Relaxed point defects in W2SeS3 (Cmce)

Each is one defect in a periodic cell, named by the atoms that it adds and removes. Nearby atoms may have rearranged, and its site needn't be the most stable one. Unless it was free, the lattice is the bulk crystal's, which may come from another functional.

W in place of one S atom (S35Se12W25, charge +1, atomic moments summing to 0.9 μB), loosely relaxed in r2SCAN+rVV10:
72
Lattice="-9.5969 -5.5424 0 9.5969 -5.5424 0 0 0 12.7099" pbc="T T T"
W 0.002 -1.85 1.281
Se -0.001 -7.385 1.399
Se -3.11 -1.898 1.374
Se 3.107 -1.901 1.375
S -1.553 -10.179 1.576
S 1.552 -10.177 1.576
S -3.214 -7.401 1.589
S 3.213 -7.4 1.589
S -4.816 -4.642 1.55
S -1.608 -4.608 1.572
S 1.606 -4.608 1.573
S 4.816 -4.643 1.551
W -0.001 -9.23 3.137
W -4.837 -6.475 3.102
W -1.608 -6.458 3.116
W 1.606 -6.458 3.116
W 4.835 -6.475 3.103
W -6.404 -3.728 3.109
W -3.221 -3.743 3.115
W -0.001 -3.661 3.132
W 3.218 -3.744 3.116
W 6.403 -3.729 3.11
W -1.546 -0.938 3.151
W 1.544 -0.937 3.151
S -0.001 -7.364 4.647
S -3.195 -1.887 4.646
S 3.193 -1.886 4.644
S -1.592 -10.143 4.688
S 1.59 -10.143 4.687
S -4.831 -4.652 4.664
S 4.829 -4.651 4.665
S -1.625 -4.631 4.669
S 1.622 -4.632 4.669
Se -3.223 -7.403 4.82
Se 3.221 -7.405 4.821
Se -0.001 -1.869 4.92
Se 0.002 -9.209 7.841
Se -3.197 -3.677 7.847
Se 3.201 -3.676 7.847
S -3.196 -9.22 8.037
S 3.201 -9.22 8.037
S -4.803 -6.453 8.011
S 4.807 -6.453 8.009
S -7.986 -6.447 8.008
S -1.595 -6.443 8.012
S 1.6 -6.443 8.012
S 7.991 -6.446 8.008
S 0.002 -3.686 8.045
W 0.002 -1.812 9.547
W -1.594 -10.152 9.563
W 1.599 -10.152 9.563
W -6.396 -7.36 9.569
W -3.197 -7.357 9.564
W 0.002 -7.35 9.565
W 3.203 -7.357 9.564
W 6.401 -7.36 9.568
W -4.799 -4.617 9.565
W -1.602 -4.612 9.573
W 1.607 -4.612 9.574
W 4.804 -4.617 9.564
S 0.002 -9.213 11.087
S -4.792 -6.452 11.119
S -1.605 -6.451 11.12
S 1.61 -6.452 11.12
S 4.797 -6.452 11.118
S -8.013 -6.448 11.116
S 8.018 -6.449 11.116
S -3.205 -3.681 11.091
S 3.21 -3.682 11.091
Se -3.195 -9.216 11.282
Se 3.199 -9.216 11.282
Se 0.002 -3.65 11.296

W in place of one S atom (S35Se12W25, charge -1, atomic moments summing to 2.6 μB), loosely relaxed in r2SCAN+rVV10:
72
Lattice="-9.5969 -5.5424 0 9.5969 -5.5424 0 0 0 12.7099" pbc="T T T"
W 0.212 -1.788 1.192
Se -3.084 -1.858 1.437
Se 0.056 -7.387 1.458
Se 3.174 -1.87 1.456
S -1.505 -10.182 1.614
S -3.149 -7.385 1.64
S 3.259 -7.389 1.643
S -7.984 -4.646 1.637
S -4.754 -4.625 1.61
S -1.531 -4.59 1.611
S 1.645 -4.596 1.615
S 4.856 -4.625 1.61
W -1.496 -0.931 3.144
W -3.141 -9.257 3.159
W 0.052 -9.235 3.184
W -4.755 -6.458 3.165
W 1.658 -6.451 3.172
W 4.867 -6.457 3.164
W -7.942 -6.44 3.219
W -1.546 -6.445 3.169
W -6.347 -3.71 3.169
W -3.147 -3.715 3.155
W 0.063 -3.674 3.154
W 3.257 -3.726 3.172
S -1.548 -10.169 4.714
S -6.323 -7.413 4.714
S 0.052 -7.369 4.699
S -4.75 -4.624 4.716
S -1.547 -4.606 4.713
S 1.65 -4.615 4.719
S 4.872 -4.627 4.718
S -3.127 -1.857 4.675
S 1.653 -10.123 4.754
Se -3.148 -7.392 4.873
Se 3.267 -7.391 4.879
Se 0.058 -1.852 4.894
Se -0.049 -9.231 7.8
Se -3.261 -3.691 7.793
Se 3.14 -3.678 7.805
S 3.135 -9.241 8.001
S -4.871 -6.467 7.971
S -1.655 -6.462 7.96
S 1.54 -6.459 7.96
S 4.744 -6.463 7.961
S 7.932 -6.46 7.953
S -0.058 -3.696 7.991
S 6.338 -3.691 7.989
S 1.548 -0.917 7.976
W 1.537 -10.175 9.536
W -3.258 -7.372 9.516
W -0.057 -7.366 9.517
W 3.14 -7.37 9.517
W 6.34 -7.373 9.514
W -4.857 -4.63 9.523
W -1.664 -4.626 9.517
W 1.545 -4.627 9.523
W 4.741 -4.63 9.518
W 7.94 -4.627 9.514
W -0.064 -1.829 9.505
W 3.134 -1.828 9.539
S -0.065 -9.226 11.045
S -3.258 -3.69 11.043
S -4.848 -6.464 11.079
S -1.664 -6.463 11.068
S 1.548 -6.464 11.072
S 4.738 -6.467 11.069
S 7.945 -6.462 11.066
S 3.144 -3.7 11.05
S 1.499 -0.938 11.108
Se 3.143 -9.227 11.245
Se -0.062 -3.679 11.241
Se 6.341 -3.688 11.236

W in place of one S atom (S35Se12W25, charge -3, atomic moments summing to 0.9 μB), loosely relaxed in r2SCAN+rVV10:
72
Lattice="-9.5969 -5.5424 0 9.5969 -5.5424 0 0 0 12.7099" pbc="T T T"
W 1.451 -10.18 0.358
Se 0.043 -7.413 1.317
Se 3.227 -1.865 1.315
Se -3.225 -1.894 1.353
S -3.171 -7.428 1.543
S 3.191 -7.376 1.52
S -4.771 -4.673 1.477
S 8.003 -4.674 1.469
S -1.598 -4.65 1.523
S 1.605 -4.617 1.516
S 4.791 -4.637 1.524
S -0.025 -1.867 1.505
W 0.029 -9.307 2.944
W -7.998 -6.421 2.917
W -6.448 -3.772 2.911
W -4.785 -6.486 3.042
W -1.612 -0.943 3.042
W -1.592 -6.485 3.075
W 1.6 -6.461 3.054
W 4.798 -6.476 3.074
W -3.203 -3.744 3.071
W 0 -3.732 3.073
W 3.197 -3.729 3.08
W 6.405 -3.742 3.071
S 0.016 -7.462 4.545
S -7.997 -4.643 4.469
S 3.162 -1.826 4.532
S -4.861 -4.635 4.56
S -1.597 -4.646 4.627
S 1.593 -4.64 4.631
S 4.802 -4.64 4.63
S 8.034 -4.645 4.576
S -3.197 -1.875 4.594
Se 3.185 -7.474 4.733
Se 0.034 -1.835 4.733
Se -3.202 -7.419 4.788
Se -3.23 -3.682 7.904
Se 3.184 -3.633 7.915
Se 0.052 -9.249 8.012
S -3.173 -9.233 8.112
S -4.807 -6.459 8.074
S -1.572 -6.471 8.083
S 4.773 -6.467 8.064
S 7.999 -6.452 8.1
S 1.582 -6.439 8.083
S -0.004 -3.635 8.119
S 3.126 -9.259 8.204
S -8.002 -6.38 8.194
W -3.2 -7.36 9.628
W 6.373 -7.36 9.63
W 3.16 -7.348 9.638
W -4.82 -4.659 9.637
W -1.609 -4.613 9.612
W 1.589 -4.598 9.632
W 4.79 -4.622 9.606
W -6.369 -7.308 9.66
W 0.036 -7.346 9.667
W 8.001 -4.639 9.674
W -0.016 -1.787 9.686
W 1.591 -10.159 9.839
S -3.214 -3.689 11.138
S 3.204 -3.676 11.137
S 7.96 -6.466 11.215
S -4.771 -6.447 11.221
S -1.614 -6.437 11.177
S 1.616 -6.419 11.212
S 4.775 -6.445 11.176
Se -3.229 -9.218 11.34
S -0.062 -9.205 11.332
S -8.012 -6.453 11.447
Se -0.02 -3.686 11.35
Se 3.241 -9.199 11.641

W in place of one Se atom (S36Se11W25, charge +2), loosely relaxed in r2SCAN+rVV10:
72
Lattice="-9.5969 -5.5424 0 9.5969 -5.5424 0 0 0 12.7099" pbc="T T T"
W 0.002 -7.384 1.339
Se 6.396 -7.389 1.366
Se 3.195 -1.847 1.366
S -1.604 -10.113 1.535
S 1.601 -10.111 1.537
S -4.777 -4.63 1.535
S -1.558 -4.63 1.536
S 1.549 -4.631 1.537
S 4.773 -4.627 1.533
S -3.172 -7.412 1.564
S 3.164 -7.417 1.566
S -0.004 -1.809 1.567
W -0.003 -9.186 3.112
W -4.786 -6.462 3.086
W -1.551 -6.486 3.106
W 1.544 -6.485 3.107
W 4.779 -6.461 3.084
W -7.997 -6.429 3.088
W 7.99 -6.429 3.088
W -6.368 -3.724 3.103
W -3.183 -3.716 3.083
W -0.004 -3.665 3.101
W 3.176 -3.717 3.082
W 6.365 -3.721 3.1
S 6.39 -7.386 4.603
S -4.765 -4.636 4.645
S -1.578 -4.595 4.649
S 4.76 -4.635 4.642
S 3.2 -1.849 4.603
S -0.004 -7.384 4.732
S -7.963 -4.606 4.653
S 1.571 -4.594 4.65
S 7.955 -4.606 4.654
Se -3.214 -7.421 4.824
Se 3.208 -7.419 4.824
Se -0.003 -1.802 4.817
Se 0.002 -9.236 7.869
Se -3.19 -3.691 7.866
Se 3.194 -3.691 7.866
S -7.991 -6.458 8.029
S -4.793 -6.469 8.031
S -1.596 -6.464 8.038
S 1.601 -6.464 8.039
S 4.798 -6.469 8.031
S 7.995 -6.458 8.03
S -3.197 -9.234 8.062
S 3.201 -9.234 8.062
S 0.002 -3.694 8.061
W -6.396 -7.37 9.583
W -3.194 -7.375 9.594
W 0.002 -7.374 9.579
W 3.199 -7.375 9.595
W 6.401 -7.37 9.583
W -7.994 -4.626 9.592
W -4.792 -4.633 9.582
W -1.592 -4.63 9.594
W 1.596 -4.629 9.594
W 4.797 -4.632 9.583
W 7.999 -4.626 9.593
W 0.002 -1.825 9.581
S 0.002 -9.219 11.126
S -4.794 -6.464 11.138
S 4.798 -6.464 11.137
S -3.197 -3.691 11.106
S 3.201 -3.691 11.106
S -1.594 -0.923 11.137
S 1.599 -0.923 11.136
S -1.583 -6.475 11.159
S 1.588 -6.475 11.16
Se -6.387 -3.695 11.302
Se 0.002 -3.675 11.303
Se 6.392 -3.694 11.302

W in place of one Se atom (S36Se11W25, charge -2, atomic moments summing to 1.8 μB), relaxed in r2SCAN+rVV10:
72
Lattice="-9.5969 -5.5424 0 9.5969 -5.5424 0 0 0 12.7099" pbc="T T T"
W -0.017 -7.352 1.099
Se -3.199 -1.849 1.419
Se 3.192 -1.848 1.419
S -1.58 -10.102 1.579
S 1.571 -10.1 1.581
S -3.155 -7.396 1.609
S 3.145 -7.398 1.608
S -1.566 -4.66 1.584
S 1.555 -4.659 1.58
S -4.785 -4.623 1.581
S 4.776 -4.623 1.577
S -0.005 -1.828 1.613
W -0.008 -9.195 3.137
W -4.794 -6.454 3.132
W -1.565 -6.48 3.14
W 1.553 -6.478 3.133
W 4.784 -6.453 3.128
W -8.003 -6.438 3.133
W 7.993 -6.437 3.134
W -6.393 -3.714 3.132
W -3.195 -3.717 3.132
W -0.005 -3.696 3.138
W 3.184 -3.718 3.129
W 6.384 -3.713 3.131
S 6.391 -7.385 4.648
S 3.197 -1.847 4.648
S -1.617 -10.147 4.688
S 1.606 -10.147 4.686
S -0.004 -7.385 4.694
S -4.794 -4.623 4.687
S -1.592 -4.615 4.691
S 1.583 -4.617 4.688
S 4.785 -4.623 4.685
Se -3.207 -7.404 4.858
Se 3.196 -7.401 4.854
Se -0.004 -1.829 4.851
Se 0.003 -9.228 7.828
Se -3.183 -3.695 7.838
Se 3.191 -3.695 7.838
S -3.2 -9.22 8.038
S 3.208 -9.225 8.033
S -7.985 -6.453 7.994
S -4.791 -6.473 8.002
S -1.579 -6.465 7.978
S 1.591 -6.464 7.987
S 4.802 -6.474 7.996
S 7.995 -6.454 7.997
S 0 -3.701 8.042
W 0.002 -7.371 9.548
W -4.784 -4.639 9.55
W 4.79 -4.644 9.548
W 0.007 -1.811 9.546
W -1.594 -10.162 9.555
W -6.4 -7.373 9.553
W 3.184 -7.358 9.559
W 6.407 -7.372 9.552
W -3.163 -7.348 9.561
W -1.593 -4.664 9.567
W 1.597 -4.654 9.566
W -7.993 -4.62 9.555
S 0.006 -9.22 11.095
S -7.998 -6.458 11.105
S -4.79 -6.463 11.106
S 4.799 -6.465 11.108
S -3.195 -3.697 11.075
S 3.203 -3.699 11.073
S -1.589 -0.917 11.103
S -1.553 -6.485 11.169
S 1.57 -6.483 11.153
Se -3.203 -9.228 11.271
Se 3.211 -9.229 11.272
Se 0.002 -3.683 11.28

W in place of one Se atom (S36Se11W25, charge -4), relaxed in r2SCAN+rVV10:
72
Lattice="-9.5969 -5.5424 0 9.5969 -5.5424 0 0 0 12.7099" pbc="T T T"
W -0.003 -7.4 0.226
Se -3.196 -1.852 1.352
Se 3.195 -1.85 1.352
S -1.614 -10.146 1.457
S 1.612 -10.147 1.458
S -3.2 -7.42 1.488
S 3.199 -7.421 1.487
S -4.766 -4.643 1.497
S -1.585 -4.603 1.456
S 1.58 -4.603 1.455
S 4.761 -4.642 1.495
S -0.003 -1.812 1.53
W -0.002 -9.191 2.914
W -1.541 -6.488 2.9
W 1.538 -6.489 2.898
W -6.389 -3.727 3.026
W -0.003 -3.701 3.025
W 6.385 -3.726 3.023
W -4.792 -6.463 3.06
W 4.789 -6.461 3.057
W -8.001 -6.443 3.063
W 7.996 -6.442 3.063
W -3.194 -3.721 3.059
W 3.188 -3.72 3.057
S -0.001 -7.392 4.441
S -1.577 -4.677 4.545
S 1.572 -4.677 4.545
S -1.569 -10.116 4.551
S 1.563 -10.117 4.551
S -4.805 -4.622 4.609
S 4.801 -4.621 4.606
S -3.2 -1.852 4.583
S 3.195 -1.852 4.583
Se -3.141 -7.392 4.714
Se 3.139 -7.391 4.713
Se -0.002 -1.857 4.776
Se -3.165 -3.709 7.925
Se 3.167 -3.709 7.927
Se 0.001 -9.138 8.041
S -3.203 -9.231 8.122
S 3.207 -9.232 8.123
S -4.767 -6.476 8.092
S 4.769 -6.475 8.092
S -7.996 -6.418 8.089
S 7.998 -6.418 8.091
S 0.001 -3.673 8.132
S -1.52 -6.5 8.223
S 1.52 -6.501 8.224
W -6.399 -7.365 9.621
W 6.401 -7.367 9.621
W -4.78 -4.631 9.641
W 4.786 -4.631 9.641
W 0.003 -1.795 9.643
W -1.63 -10.123 9.672
W 1.634 -10.124 9.671
W -3.176 -7.412 9.669
W 3.178 -7.413 9.669
W -1.54 -4.614 9.676
W 1.541 -4.615 9.677
W -0.001 -7.375 9.898
S -7.984 -6.451 11.186
S -4.791 -6.468 11.184
S 4.794 -6.468 11.184
S 7.988 -6.451 11.185
S -3.188 -3.68 11.156
S 3.19 -3.682 11.155
Se -6.367 -3.696 11.39
Se 6.371 -3.695 11.389
Se 0.001 -3.638 11.399
S 0.004 -9.272 11.489
S -1.617 -6.434 11.527
S 1.616 -6.44 11.524

W in place of one Se atom (S36Se11W25, charge +1, atomic moments summing to 0.9 μB), loosely relaxed in r2SCAN+rVV10:
72
Lattice="-9.5969 -5.5424 0 9.5969 -5.5424 0 0 0 12.7099" pbc="T T T"
W 0.012 -7.364 1.261
Se 6.393 -7.39 1.376
Se 3.198 -1.849 1.377
S 1.551 -4.651 1.548
S -4.78 -4.63 1.542
S -1.56 -4.649 1.548
S 4.774 -4.629 1.539
S -1.599 -10.097 1.551
S 1.593 -10.098 1.553
S -3.15 -7.416 1.574
S 3.143 -7.418 1.574
S -0.004 -1.818 1.574
W -0.005 -9.17 3.131
W -4.78 -6.462 3.092
W -1.549 -6.496 3.131
W 1.549 -6.491 3.139
W 4.773 -6.46 3.091
W -7.998 -6.432 3.095
W 7.991 -6.43 3.094
W -6.377 -3.722 3.109
W -3.186 -3.721 3.09
W -0.005 -3.68 3.106
W 3.179 -3.723 3.089
W 6.37 -3.721 3.107
S 6.39 -7.388 4.605
S 3.201 -1.85 4.605
S -0.004 -7.392 4.739
S -7.972 -4.614 4.657
S -4.771 -4.633 4.652
S -1.582 -4.598 4.656
S 1.574 -4.596 4.662
S 4.766 -4.633 4.652
S 7.965 -4.613 4.66
Se -3.214 -7.416 4.838
Se 3.21 -7.418 4.84
Se -0.003 -1.812 4.816
Se 0.002 -9.235 7.86
Se -3.192 -3.689 7.859
Se 3.196 -3.688 7.859
S -7.991 -6.458 8.024
S -4.796 -6.466 8.025
S -1.598 -6.461 8.027
S 1.602 -6.461 8.028
S 4.8 -6.466 8.025
S 7.995 -6.458 8.024
S -3.197 -9.233 8.055
S 3.201 -9.233 8.055
S 0.002 -3.691 8.054
W -6.395 -7.369 9.578
W -3.195 -7.373 9.585
W 0.002 -7.371 9.567
W 3.2 -7.374 9.586
W 6.4 -7.369 9.578
W -7.994 -4.625 9.585
W -4.794 -4.63 9.577
W -1.593 -4.627 9.585
W 1.597 -4.627 9.585
W 4.798 -4.63 9.578
W 7.998 -4.625 9.585
W 0.002 -1.824 9.576
S 0.002 -9.216 11.114
S -7.999 -6.464 11.131
S -4.793 -6.462 11.133
S -1.584 -6.472 11.145
S 1.589 -6.472 11.145
S 4.797 -6.462 11.132
S -3.197 -3.69 11.101
S 3.201 -3.69 11.102
S -1.594 -0.921 11.132
Se -3.204 -9.234 11.298
Se -6.389 -3.692 11.298
Se 0.002 -3.676 11.298

W in place of one Se atom (S36Se11W25, charge -1, atomic moments summing to 0.9 μB), loosely relaxed in r2SCAN+rVV10:
72
Lattice="-9.5969 -5.5424 0 9.5969 -5.5424 0 0 0 12.7099" pbc="T T T"
W 0.262 -7.289 1.167
Se 6.389 -7.39 1.385
Se 3.187 -1.858 1.381
S -1.578 -10.101 1.545
S -1.571 -4.655 1.548
S -4.792 -4.626 1.546
S 4.767 -4.632 1.541
S 1.573 -10.099 1.553
S -3.15 -7.397 1.566
S 3.112 -7.416 1.603
S 1.52 -4.692 1.57
S -0.007 -1.832 1.583
W 0.001 -9.176 3.105
W -4.791 -6.459 3.092
W -1.523 -6.493 3.08
W 4.779 -6.457 3.104
W -8.004 -6.445 3.103
W 7.991 -6.435 3.1
W -6.39 -3.729 3.12
W -3.2 -3.72 3.099
W -0.018 -3.692 3.118
W 3.179 -3.723 3.099
W 6.381 -3.715 3.088
W 1.583 -6.47 3.199
S -1.621 -10.144 4.649
S 6.395 -7.386 4.615
S 3.203 -1.852 4.613
S 1.597 -10.157 4.661
S -0.008 -7.393 4.706
S -4.784 -4.639 4.661
S -1.602 -4.632 4.65
S 1.582 -4.573 4.698
S 4.786 -4.62 4.655
Se -3.19 -7.401 4.804
Se -0.011 -1.821 4.827
Se 3.239 -7.428 4.875
Se -0.002 -9.236 7.849
Se -3.198 -3.687 7.853
Se 3.191 -3.69 7.859
S -7.995 -6.459 8.02
S -4.802 -6.466 8.021
S -1.604 -6.459 8.015
S 1.596 -6.46 8.028
S 4.794 -6.466 8.026
S 7.99 -6.46 8.02
S -3.202 -9.233 8.052
S 3.196 -9.229 8.057
S 0.001 -3.695 8.054
W -6.401 -7.37 9.578
W -3.196 -7.37 9.579
W -0.01 -7.372 9.561
W 3.19 -7.371 9.59
W 6.395 -7.369 9.577
W -8 -4.626 9.581
W -4.798 -4.631 9.575
W -1.598 -4.633 9.582
W 1.592 -4.632 9.591
W 4.795 -4.629 9.58
W 7.995 -4.624 9.579
W -0.001 -1.826 9.574
S -0.003 -9.217 11.11
S -4.795 -6.463 11.131
S -1.588 -6.47 11.148
S 4.793 -6.462 11.135
S 7.999 -6.462 11.129
S -3.201 -3.691 11.1
S 3.197 -3.69 11.105
S 1.593 -0.921 11.132
S 1.564 -6.485 11.158
Se -3.201 -9.229 11.3
Se -6.396 -3.694 11.302
Se -0.006 -3.681 11.304

W in place of one Se atom (S36Se11W25, charge -3, atomic moments summing to 0.9 μB), relaxed in r2SCAN+rVV10:
72
Lattice="-9.5969 -5.5424 0 9.5969 -5.5424 0 0 0 12.7099" pbc="T T T"
W 0.031 -7.362 0.281
Se -3.208 -1.864 1.345
Se 3.184 -1.863 1.345
S 1.598 -10.152 1.453
S -3.214 -7.43 1.48
S 3.183 -7.431 1.481
S -4.781 -4.652 1.491
S 4.754 -4.651 1.489
S -1.592 -4.628 1.452
S 1.563 -4.629 1.45
S 7.971 -4.614 1.451
S -0.013 -1.83 1.525
W -0.018 -9.192 2.907
W -1.555 -6.512 2.901
W 1.536 -6.502 2.912
W -4.802 -6.472 3.05
W 4.777 -6.472 3.049
W -6.401 -3.733 3.02
W -3.204 -3.736 3.046
W -0.013 -3.717 3.018
W 3.176 -3.736 3.046
W 6.375 -3.733 3.017
W -8.014 -6.453 3.05
W 7.987 -6.453 3.051
S -0.011 -7.403 4.448
S -1.579 -10.127 4.543
S 1.551 -10.127 4.541
S -1.589 -4.69 4.538
S 1.563 -4.682 4.545
S -4.814 -4.632 4.599
S 4.79 -4.632 4.598
S -3.209 -1.865 4.571
S 3.185 -1.865 4.571
Se -3.156 -7.403 4.71
Se 3.138 -7.404 4.716
Se -0.012 -1.868 4.764
Se -3.152 -3.703 7.938
Se 3.172 -3.696 7.936
Se 0.009 -9.133 8.042
S -3.192 -9.22 8.126
S 3.207 -9.219 8.139
S -4.765 -6.464 8.099
S 4.784 -6.468 8.098
S -7.989 -6.406 8.102
S 8.008 -6.412 8.1
S -1.518 -6.488 8.218
S 1.541 -6.485 8.215
S 0.009 -3.678 8.16
W -6.393 -7.352 9.634
W 6.414 -7.36 9.633
W -4.774 -4.621 9.648
W 4.796 -4.62 9.643
W -1.618 -10.118 9.679
W 1.628 -10.119 9.692
W -3.172 -7.395 9.675
W 3.195 -7.386 9.684
W -1.553 -4.622 9.705
W 1.579 -4.616 9.7
W 0.011 -1.785 9.654
W 0.013 -7.357 9.879
S -4.787 -6.453 11.194
S 4.816 -6.451 11.193
S -7.98 -6.443 11.203
S 7.999 -6.44 11.197
S -3.19 -3.67 11.173
S 3.215 -3.665 11.169
Se -6.357 -3.687 11.395
Se 6.379 -3.686 11.391
Se 0.01 -3.631 11.402
S 0.003 -9.231 11.464
S -1.617 -6.443 11.482
S 1.667 -6.42 11.451

One Se vacancy (S96Se31W64, charge -2), relaxed in r2SCAN+rVV10:
191
Lattice="0 11.0848 12.7099 0 11.0848 -12.7099 -12.7959 11.0848 0" pbc="T T T"
Se -9.608 20.325 -11.269
S -1.524 12.072 -11.054
S -7.992 17.538 -11.115
S -3.046 14.777 -11.02
W -7.977 15.7 -9.564
W -4.761 15.699 -9.554
W -9.593 18.45 -9.559
W -6.383 18.444 -9.566
W -1.598 10.171 -9.535
W -3.161 12.891 -9.518
W -11.204 21.254 -9.534
W -0.001 12.92 -9.391
S -4.795 11.995 -7.991
S -6.372 14.769 -8.034
S -11.198 17.538 -8.006
S -7.981 17.536 -8.013
S -4.789 17.528 -8.012
S -9.596 20.303 -8.026
S -1.619 11.963 -7.933
S -0.004 14.74 -7.862
S -11.183 23.046 -7.932
Se -0.004 9.207 -7.827
Se -3.157 14.781 -7.825
Se -6.394 20.298 -7.842
Se -3.198 7.399 -4.905
Se -6.399 12.943 -4.904
Se 0 12.941 -4.899
Se -9.598 18.484 -4.905
Se -3.199 18.486 -4.903
S 0 7.394 -4.713
S -4.794 10.167 -4.739
S -1.603 10.166 -4.738
S -9.598 12.938 -4.708
S -3.199 12.937 -4.708
S -11.2 15.711 -4.74
S -7.993 15.71 -4.739
S -4.802 15.71 -4.738
S -1.595 15.711 -4.737
S -6.397 18.481 -4.711
S -11.192 21.251 -4.739
S -8.002 21.253 -4.74
S -4.791 21.254 -4.738
S -9.597 24.023 -4.71
S -11.201 26.795 -4.737
W 0 3.716 -3.186
W -1.597 6.459 -3.184
W -6.399 9.258 -3.186
W -3.199 9.256 -3.183
W 0 9.254 -3.185
W -7.999 12.003 -3.182
W -4.8 12.001 -3.184
W -1.599 12.001 -3.182
W -9.599 14.801 -3.185
W -6.399 14.8 -3.183
W -3.2 14.801 -3.184
W 0 14.8 -3.181
W -11.199 17.544 -3.184
W -7.998 17.544 -3.185
W -4.799 17.545 -3.183
W -1.598 17.545 -3.182
W -9.597 20.342 -3.183
W -6.397 20.345 -3.186
W -3.199 20.344 -3.18
W -11.196 23.086 -3.183
W -7.998 23.087 -3.184
W -4.796 23.088 -3.181
W -9.596 25.885 -3.184
W -11.197 28.63 -3.183
S 0 1.86 -1.652
S -3.198 7.393 -1.658
S -6.399 12.938 -1.657
S 0.001 12.937 -1.656
S -9.598 18.479 -1.658
S -3.199 18.48 -1.656
S -6.398 24.022 -1.657
S -1.599 4.624 -1.627
S -7.993 10.168 -1.629
S -4.803 10.167 -1.63
S -1.595 10.166 -1.629
S -11.197 15.709 -1.628
S -8.004 15.711 -1.63
S -4.796 15.71 -1.629
S -1.605 15.711 -1.628
S -11.201 21.251 -1.629
S -7.994 21.252 -1.629
S -4.803 21.254 -1.628
S -1.594 21.255 -1.626
S -11.192 26.796 -1.628
S -8.001 26.794 -1.629
Se -6.398 7.399 -1.465
Se 0 7.398 -1.462
Se -9.599 12.945 -1.46
Se -3.2 12.942 -1.464
Se -6.399 18.486 -1.466
Se 0 18.485 -1.461
Se -9.596 24.027 -1.464
Se -3.186 9.207 1.439
Se -6.446 14.757 1.433
Se -0.003 14.766 1.437
Se -9.618 20.291 1.439
Se -3.194 20.327 1.44
Se -6.359 25.842 1.432
S -4.765 6.439 1.598
S -1.526 6.406 1.611
S -6.399 9.228 1.626
S -0.004 9.222 1.643
S -8.031 12.006 1.619
S -4.816 11.993 1.6
S -1.6 11.996 1.604
S -3.217 14.77 1.627
S -11.279 17.49 1.611
S -8.039 17.523 1.597
S -4.811 17.538 1.594
S -1.612 17.541 1.598
S -6.404 20.313 1.625
S -0.003 20.324 1.645
S -11.203 23.081 1.604
S -7.987 23.079 1.599
S -4.771 23.092 1.618
S -9.587 25.855 1.626
S -11.191 28.626 1.599
S -11.276 12.069 1.656
S -9.76 14.774 1.692
W -4.827 15.701 3.146
W -6.42 18.445 3.143
W -3.21 18.451 3.149
W -8.007 21.241 3.149
W -9.593 23.992 3.149
W -1.426 4.646 3.224
W -3.175 7.348 3.157
W -0.004 7.378 3.197
W -7.999 10.163 3.159
W -4.797 10.156 3.151
W -1.599 10.164 3.162
W -9.641 12.889 3.195
W -6.416 12.904 3.156
W -3.21 12.907 3.15
W -0.004 12.91 3.157
W -11.381 15.731 3.224
W -8.044 15.699 3.156
W -1.611 15.707 3.15
W -9.629 18.432 3.157
W -0.004 18.446 3.154
W -11.204 21.249 3.162
W -4.804 21.249 3.158
W -6.387 23.989 3.155
W -11.193 26.791 3.15
S -3.2 9.217 4.679
S -8.009 11.994 4.721
S -4.804 11.993 4.703
S -1.613 12.005 4.709
S -6.432 14.77 4.675
S -0.004 14.776 4.676
S -8.015 17.529 4.697
S -4.823 17.537 4.696
S -1.607 17.538 4.703
S -9.604 20.302 4.678
S -3.207 20.304 4.683
S -11.19 23.09 4.709
S -8 23.078 4.702
S -1.602 6.449 4.751
S -11.202 17.533 4.752
Se -0.004 9.247 4.899
Se -9.648 14.781 4.887
Se -3.22 14.768 4.863
Se -6.41 20.299 4.867
Se -9.584 25.853 4.864
Se -6.397 12.942 7.806
Se 0 12.941 7.807
Se -9.597 18.486 7.806
S 0 7.396 8.001
S -1.604 10.17 7.976
S -3.197 12.937 8.002
S -7.994 15.708 7.97
S -4.802 15.709 7.972
S -1.596 15.71 7.97
S -6.399 18.479 7.999
S -11.192 21.254 7.975
S -8.003 21.253 7.972
W 0 9.257 9.528
W -1.597 12.005 9.531
W -6.398 14.8 9.527
W -3.197 14.799 9.526
W -7.998 17.542 9.526
W -4.798 17.544 9.525
W -9.598 20.343 9.529
W -11.198 23.09 9.531
S -4.792 15.71 11.08
S -9.597 18.48 11.054
S -11.202 21.254 11.084
Se -3.196 12.944 11.252
